Relaxed structures: P6/mmm YSi2(10-10) on P-4m2 AlInAs2(100) [zincblende (110)]

3 cells of YSi2(10-10) on 2 of AlInAs2(100), with [1-210] along [010]; the film is strained by +1.8% and −1.1% in the plane and −0.7% along its normal. The learned potential PET-MAD placed the film on the substrate, for up to three pairs of terminations. DFT then relaxed up to 6 Å on each side of the interface, with the rest of the substrate held and the rest of the film rigid, and the same atoms of each slab alone.

The interface (12 Al, 24 As, 12 In, 24 Si and 12 Y atoms), relaxed in r2SCAN+rVV10:
84
Lattice="4.1398 0 0 0 11.7964 0 0 0 50.4" pbc="T T F"
As 2.068 4.077 6.602
As 2.068 9.975 6.602
In 4.138 5.458 7.256
In 4.138 11.357 7.256
As 0.001 1.599 8.848
Al 2.072 2.947 8.784
As 0.001 7.498 8.848
Al 2.072 8.846 8.784
As 2.074 4.267 10.905
In 0.004 5.884 10.944
As 2.074 10.165 10.905
In 0.004 11.782 10.944
As 0 1.601 12.989
Al 2.07 2.949 12.989
As 0 7.499 12.989
Al 2.07 8.847 12.989
In 0 0 15.059
As 2.07 4.297 15.059
In 0 5.898 15.059
As 2.07 10.195 15.059
As 0 1.601 17.129
Al 2.07 2.949 17.129
As 0 7.499 17.129
Al 2.07 8.847 17.129
In 0 0 19.199
As 2.07 4.297 19.199
In 0 5.898 19.199
As 2.07 10.195 19.199
As 0 1.601 21.269
Al 2.07 2.949 21.269
As 0 7.499 21.269
Al 2.07 8.847 21.269
In 0 0 23.339
As 2.07 4.297 23.339
In 0 5.898 23.339
As 2.07 10.195 23.339
Al 2.084 2.929 25.393
As 4.121 7.512 25.413
Al 2.056 8.833 25.382
As 0.018 1.557 25.458
As 2.061 4.43 27.341
As 2.064 10.036 27.518
In 4.109 11.647 27.499
In 0.005 6.011 27.555
As 3.613 1.826 29.253
Al 1.495 3.205 29.359
Al 2.364 9.078 29.832
As 0.322 7.122 29.976
Si 0.33 10.259 30.691
Si 0.417 4.843 31.017
Si 0.49 0.823 31.167
Y 2.507 2.973 32.322
Y 2.456 6.885 32.295
Y 2.443 10.923 32.521
Si 0.372 8.924 32.992
Si 0.457 4.972 33.357
Si 0.33 1.1 33.483
Si 2.528 4.952 34.512
Si 2.456 8.823 34.502
Si 2.408 1.085 34.569
Y 0.412 3.029 35.698
Y 0.421 6.911 35.741
Y 0.389 10.824 35.693
Si 2.475 1.038 36.828
Si 2.475 4.97 36.828
Si 2.475 8.902 36.828
Si 0.404 1.032 37.976
Si 0.404 4.964 37.976
Si 0.404 8.896 37.976
Y 2.472 3.001 39.096
Y 2.472 6.933 39.096
Y 2.472 10.865 39.096
Si 0.401 1.035 40.296
Si 0.401 4.967 40.296
Si 0.401 8.899 40.296
Si 2.474 1.038 41.471
Si 2.474 4.97 41.471
Si 2.474 8.902 41.471
Y 0.401 3 42.676
Y 0.401 6.932 42.676
Y 0.401 10.864 42.676
Si 2.467 1.032 43.749
Si 2.467 4.964 43.749
Si 2.467 8.896 43.749

The strained slab of P6/mmm YSi2(10-10) alone (24 Si and 12 Y atoms), relaxed in r2SCAN+rVV10:
36
Lattice="4.1398 0 0 0 11.7964 0 0 0 25.92" pbc="T T F"
Si 0.414 1.022 6.687
Si 0.413 4.954 6.687
Si 0.413 8.886 6.687
Y 2.484 2.989 7.782
Y 2.484 6.921 7.782
Y 2.484 10.853 7.782
Si 0.414 1.023 8.955
Si 0.414 4.955 8.955
Si 0.414 8.888 8.955
Si 2.484 1.021 10.097
Si 2.484 4.953 10.097
Si 2.484 8.886 10.097
Y 0.414 2.988 11.288
Y 0.413 6.92 11.288
Y 0.414 10.853 11.288
Si 2.485 1.025 12.388
Si 2.485 4.957 12.388
Si 2.485 8.889 12.388
Si 0.413 1.02 13.535
Si 0.413 4.952 13.535
Si 0.413 8.884 13.535
Y 2.482 2.989 14.656
Y 2.482 6.921 14.656
Y 2.482 10.853 14.656
Si 0.411 1.022 15.855
Si 0.411 4.955 15.855
Si 0.411 8.887 15.855
Si 2.484 1.025 17.03
Si 2.484 4.957 17.03
Si 2.484 8.889 17.03
Y 0.411 2.988 18.236
Y 0.411 6.92 18.236
Y 0.411 10.852 18.236
Si 2.477 1.019 19.308
Si 2.477 4.952 19.308
Si 2.477 8.884 19.308

The interface (12 Al, 24 As, 12 In, 24 Si and 12 Y atoms), relaxed in r2SCAN+rVV10:
84
Lattice="4.1398 0 0 0 11.7964 0 0 0 51.2" pbc="T T F"
As 4.136 1.471 6.726
As 4.136 7.369 6.726
Al 2.066 2.555 7.468
Al 2.066 8.454 7.468
In 0.002 0.035 8.957
In 0.002 5.933 8.957
As 2.07 4.321 9.136
As 2.07 10.22 9.136
As 0 1.577 11.123
As 0 7.475 11.123
Al 2.07 2.933 11.178
Al 2.07 8.831 11.178
In 0 0 13.221
As 2.07 4.297 13.221
In 0 5.898 13.221
As 2.07 10.195 13.221
As 0 1.601 15.291
Al 2.07 2.949 15.291
As 0 7.499 15.291
Al 2.07 8.847 15.291
In 0 0 17.361
As 2.07 4.297 17.361
In 0 5.898 17.361
As 2.07 10.195 17.361
As 0 1.601 19.43
Al 2.07 2.949 19.43
As 0 7.499 19.43
Al 2.07 8.847 19.43
In 0 0 21.5
As 2.07 4.297 21.5
In 0 5.898 21.5
As 2.07 10.195 21.5
As 0 1.601 23.57
Al 2.07 2.949 23.57
As 0 7.499 23.57
Al 2.07 8.847 23.57
In 0.027 5.871 25.626
As 2.057 10.229 25.626
In 4.126 0.033 25.652
As 2.095 4.282 25.654
As 0.028 7.524 27.635
As 4.136 1.633 27.746
Al 2.118 8.858 27.678
Al 2.059 2.97 27.753
In 0.125 11.552 29.565
As 1.911 4.405 29.834
In 4.059 6.109 29.815
As 2.222 9.989 29.807
Si 0.799 1 31.707
Si 0.743 3.43 31.812
Si 0.519 7.824 31.787
Y 2.579 9.656 32.784
Y 2.659 5.794 32.916
Y 2.785 1.996 33.327
Si 0.629 11.691 33.798
Si 0.688 3.966 34.083
Si 0.524 7.735 34.084
Si 2.588 7.762 35.174
Si 2.663 11.646 35.203
Si 2.731 3.956 35.273
Y 0.577 1.866 36.422
Y 0.564 5.839 36.406
Y 0.511 9.721 36.388
Si 2.589 3.858 37.517
Si 2.589 7.79 37.517
Si 2.589 11.722 37.517
Si 0.518 3.853 38.664
Si 0.518 7.785 38.664
Si 0.518 11.717 38.664
Y 2.587 1.889 39.785
Y 2.587 5.822 39.785
Y 2.587 9.754 39.785
Si 0.516 3.855 40.984
Si 0.516 7.787 40.984
Si 0.516 11.72 40.984
Si 2.589 3.858 42.159
Si 2.589 7.79 42.159
Si 2.589 11.723 42.159
Y 0.516 1.889 43.365
Y 0.516 5.821 43.365
Y 0.516 9.753 43.365
Si 2.582 3.852 44.437
Si 2.582 7.785 44.437
Si 2.582 11.717 44.437
